Relaxed surfaces of ThTb6Se8 (C2/m)

Miller indices refer to the conventional cell with roughly a = 13.5 Å, b = 4.1 Å, c = 27.6 Å, beta = 92.5°. A slab's termination, or an adsorbate's site, needn't be the most stable one. Unless it was free, the lattice is the bulk crystal's, which may come from another functional.

A (001) slab (16 Se, 12 Tb and 2 Th atoms), relaxed in r2SCAN with the first 20 atoms held:
30
Lattice="4.0303 0 0 -2.0151 6.7815 0 0 0 41.5637" pbc="T T F"
Tb 0 4.858 12.223
Se 0 0 13.04
Tb 2.015 1.923 13.856
Se 0 3.684 14.857
Tb 2.015 5.568 15.621
Se 2.015 0.614 16.501
Tb 0 2.418 17.427
Se 2.015 4.339 18.269
Se 0 0.867 19.854
Th 0 5.523 20.373
Se 2.015 3.753 21.651
Tb 0 1.98 22.498
Se 2.015 0.015 23.153
Tb 2.015 5.041 24.212
Se 0 3.177 25.14
Tb 2.015 1.199 25.823
Se 2.015 6.215 26.804
Tb 0 4.449 27.785
Se 2.015 2.47 28.467
Tb 0 0.607 29.395
Se 0 2.544 7.856
Tb 2.015 4.192 8.794
Se 0 6.143 9.515
Tb 0 1.223 10.373
Se 2.015 3.058 11.28
Se 0 5.569 30.266
Tb 2.015 3.762 31.2
Se 0 1.975 32.075
Th 0 6.747 32.803
Se 2.015 4.983 33.85

A (001) slab (16 Se, 12 Tb and 2 Th atoms), relaxed in r2SCAN with the first 15 atoms held:
30
Lattice="4.0303 0 0 -2.0151 6.7815 0 0 0 41.5637" pbc="T T F"
Se 0 2.544 6.606
Tb 2.015 4.192 7.544
Se 0 6.143 8.265
Tb 0 1.223 9.123
Se 2.015 3.058 10.03
Tb 0 4.858 10.973
Se 0 0 11.79
Tb 2.015 1.923 12.606
Se 0 3.684 13.607
Tb 2.015 5.568 14.371
Se 2.015 0.614 15.251
Tb 0 2.418 16.177
Se 2.015 4.339 17.019
Se 0 0.867 18.604
Th 0 5.523 19.123
Se 2.015 3.766 20.414
Tb 0 1.978 21.247
Se 2.015 0.014 21.903
Tb 2.015 5.058 22.986
Se 0 3.174 23.844
Tb 2.015 1.218 24.563
Se 2.015 6.28 25.625
Tb 0 4.401 26.4
Se 2.015 2.488 27.282
Tb 0 0.667 28.368
Se 0 5.518 28.955
Tb 2.015 3.787 30.018
Se 0 2.03 30.973
Th 0 6.741 31.539
Se 2.015 5.013 32.641

A (001) slab (16 Se, 12 Tb and 2 Th atoms), relaxed in r2SCAN with the first 15 atoms held:
30
Lattice="4.0303 0 0 -2.0151 6.7815 0 0 0 41.5637" pbc="T T F"
Se 2.015 4.983 6.464
Th 0 6.747 7.51
Se 0 1.975 8.239
Tb 2.015 3.762 9.113
Se 0 5.569 10.048
Tb 0 0.607 10.918
Se 2.015 2.47 11.846
Tb 0 4.449 12.529
Se 2.015 6.215 13.51
Tb 2.015 1.199 14.491
Se 0 3.177 15.174
Tb 2.015 5.041 16.102
Se 2.015 0.015 17.161
Tb 0 1.98 17.816
Se 2.015 3.753 18.663
Th 0 5.53 19.937
Se 0 0.868 20.457
Se 2.015 4.338 22.046
Tb 0 2.42 22.888
Se 2.015 0.592 23.775
Tb 2.015 5.562 24.712
Se 0 3.672 25.457
Tb 2.015 1.884 26.397
Se 0 0.013 27.304
Tb 0 4.87 28.077
Se 2.015 3.047 28.997
Tb 0 1.223 29.947
Se 0 6.142 30.794
Tb 2.015 4.192 31.492
Se 0 2.555 32.447

A (001) slab with H added as an adsorbate (1 H, 32 Se, 24 Tb and 4 Th atoms), relaxed in r2SCAN with the first 30 atoms held:
61
Lattice="2.0151 6.7815 0 -8.0605 0 0 0 0 41.5637" pbc="T T F"
Se -4.03 2.544 6.606
Se 0 2.544 6.606
Tb -6.045 4.192 7.544
Tb -2.015 4.192 7.544
Se -4.03 6.143 8.265
Se 0 6.143 8.265
Tb -4.03 1.223 9.123
Tb 0 1.223 9.123
Se -6.045 3.058 10.03
Se -2.015 3.058 10.03
Tb -4.03 4.858 10.973
Tb 0 4.858 10.973
Se -4.03 0 11.79
Se 0 0 11.79
Tb -6.045 1.923 12.606
Tb -2.015 1.923 12.606
Se -4.03 3.684 13.607
Se 0 3.684 13.607
Tb -6.045 5.568 14.371
Tb -2.015 5.568 14.371
Se -6.045 0.614 15.251
Se -2.015 0.614 15.251
Tb -4.03 2.418 16.177
Tb 0 2.418 16.177
Se -6.045 4.339 17.019
Se -2.015 4.339 17.019
Se -4.03 0.867 18.604
Se 0 0.867 18.604
Th -4.03 5.523 19.123
Th 0 5.523 19.123
Se -6.044 3.757 20.405
Se -2.017 3.762 20.415
Tb -4.032 1.973 21.248
Tb 0.001 1.977 21.24
Se -6.049 0.014 21.903
Se -2.013 0.014 21.907
Tb -6.045 5.042 22.975
Tb -2.019 5.057 22.985
Se -4.032 3.176 23.873
Se -0.005 3.169 23.862
Tb -6.042 1.201 24.574
Tb -2.026 1.208 24.576
Se -6.052 6.248 25.567
Se -2.015 6.241 25.595
Tb -4.046 4.442 26.471
Tb 0.012 4.429 26.455
Se -6.055 2.478 27.236
Se -2.014 2.492 27.269
Tb -4.048 0.648 28.23
Tb 0.009 0.583 28.21
Se -4.007 5.588 29.073
Se -0.029 5.567 29.076
Tb -5.994 3.739 29.907
Tb -2.073 3.753 29.987
Se -0.015 2.013 30.669
Se -4.016 1.842 30.911
Th -4.239 6.736 31.752
Th 0.215 6.706 31.76
Se -6.042 4.608 32.567
Se -2.021 5.037 32.57
H 0.001 0.576 32.989

A (001) slab with H added as an adsorbate (1 H, 32 Se, 24 Tb and 4 Th atoms), relaxed in r2SCAN with the first 30 atoms held:
61
Lattice="2.0151 6.7815 0 -8.0605 0 0 0 0 41.5637" pbc="T T F"
Se -4.03 2.544 6.606
Se 0 2.544 6.606
Tb -6.045 4.192 7.544
Tb -2.015 4.192 7.544
Se -4.03 6.143 8.265
Se 0 6.143 8.265
Tb -4.03 1.223 9.123
Tb 0 1.223 9.123
Se -6.045 3.058 10.03
Se -2.015 3.058 10.03
Tb -4.03 4.858 10.973
Tb 0 4.858 10.973
Se -4.03 0 11.79
Se 0 0 11.79
Tb -6.045 1.923 12.606
Tb -2.015 1.923 12.606
Se -4.03 3.684 13.607
Se 0 3.684 13.607
Tb -6.045 5.568 14.371
Tb -2.015 5.568 14.371
Se -6.045 0.614 15.251
Se -2.015 0.614 15.251
Tb -4.03 2.418 16.177
Tb 0 2.418 16.177
Se -6.045 4.339 17.019
Se -2.015 4.339 17.019
Se -4.03 0.867 18.604
Se 0 0.867 18.604
Th -4.03 5.523 19.123
Th 0 5.523 19.123
Se -6.049 3.767 20.411
Se -2.011 3.761 20.411
Tb -4.035 1.986 21.241
Tb 0.005 1.975 21.246
Se -6.043 0.018 21.905
Se -2.016 0.018 21.908
Tb -6.039 5.052 22.985
Tb -2.021 5.052 22.983
Se -4.031 3.162 23.846
Se -0.002 3.178 23.865
Tb -6.049 1.212 24.572
Tb -2.016 1.21 24.582
Se -6.044 6.257 25.599
Se -2.02 6.262 25.602
Tb -4.031 4.418 26.406
Tb 0.001 4.432 26.452
Se -6.04 2.478 27.277
Se -2.022 2.512 27.256
Tb -3.976 0.645 28.272
Tb -0.057 0.646 28.262
Se 0 5.527 29.009
Se -4.032 5.585 29.03
Tb -2.001 3.744 29.962
Tb -6.06 3.76 29.978
Se -4.043 1.978 30.881
Se 0.012 1.962 30.883
Th -0.002 6.728 31.582
Th -6.045 0.013 31.885
Se -6.088 4.937 32.591
Se -1.978 4.915 32.58
H -6.029 0.977 33.737

A (001) slab (32 Se, 24 Tb and 4 Th atoms), relaxed in r2SCAN with the first 30 atoms held:
60
Lattice="2.0151 6.7815 0 -8.0605 0 0 0 0 41.5637" pbc="T T F"
Se -4.03 2.544 6.606
Se 0 2.544 6.606
Tb -6.045 4.192 7.544
Tb -2.015 4.192 7.544
Se -4.03 6.143 8.265
Se 0 6.143 8.265
Tb -4.03 1.223 9.123
Tb 0 1.223 9.123
Se -6.045 3.058 10.03
Se -2.015 3.058 10.03
Tb -4.03 4.858 10.973
Tb 0 4.858 10.973
Se -4.03 0 11.79
Se 0 0 11.79
Tb -6.045 1.923 12.606
Tb -2.015 1.923 12.606
Se -4.03 3.684 13.607
Se 0 3.684 13.607
Tb -6.045 5.568 14.371
Tb -2.015 5.568 14.371
Se -6.045 0.614 15.251
Se -2.015 0.614 15.251
Tb -4.03 2.418 16.177
Tb 0 2.418 16.177
Se -6.045 4.339 17.019
Se -2.015 4.339 17.019
Se -4.03 0.867 18.604
Se 0 0.867 18.604
Th -4.03 5.523 19.123
Th 0 5.523 19.123
Se -6.045 3.768 20.411
Se -2.015 3.768 20.413
Tb -4.031 1.982 21.244
Tb 0.001 1.982 21.243
Se -6.046 0.015 21.914
Se -2.014 0.013 21.915
Tb -6.044 5.043 22.991
Tb -2.018 5.045 22.991
Se -4.032 3.167 23.842
Se -0.001 3.167 23.841
Tb -6.046 1.228 24.581
Tb -2.02 1.23 24.582
Se -6.049 6.282 25.623
Se -2.018 6.277 25.619
Tb -4.033 4.4 26.394
Tb -0.002 4.4 26.394
Se -6.051 2.494 27.279
Se -2.016 2.494 27.276
Tb -4.033 0.681 28.338
Tb -0.006 0.678 28.359
Se -4.028 5.525 28.952
Se -0.009 5.524 28.953
Tb -6.049 3.777 30
Tb -2.019 3.765 29.999
Se -4.038 2.023 30.956
Se -0.002 2.037 30.97
Th -4.046 6.746 31.532
Th 0.004 6.749 31.531
Se -6.053 5.009 32.629
Se -2.022 5.016 32.611
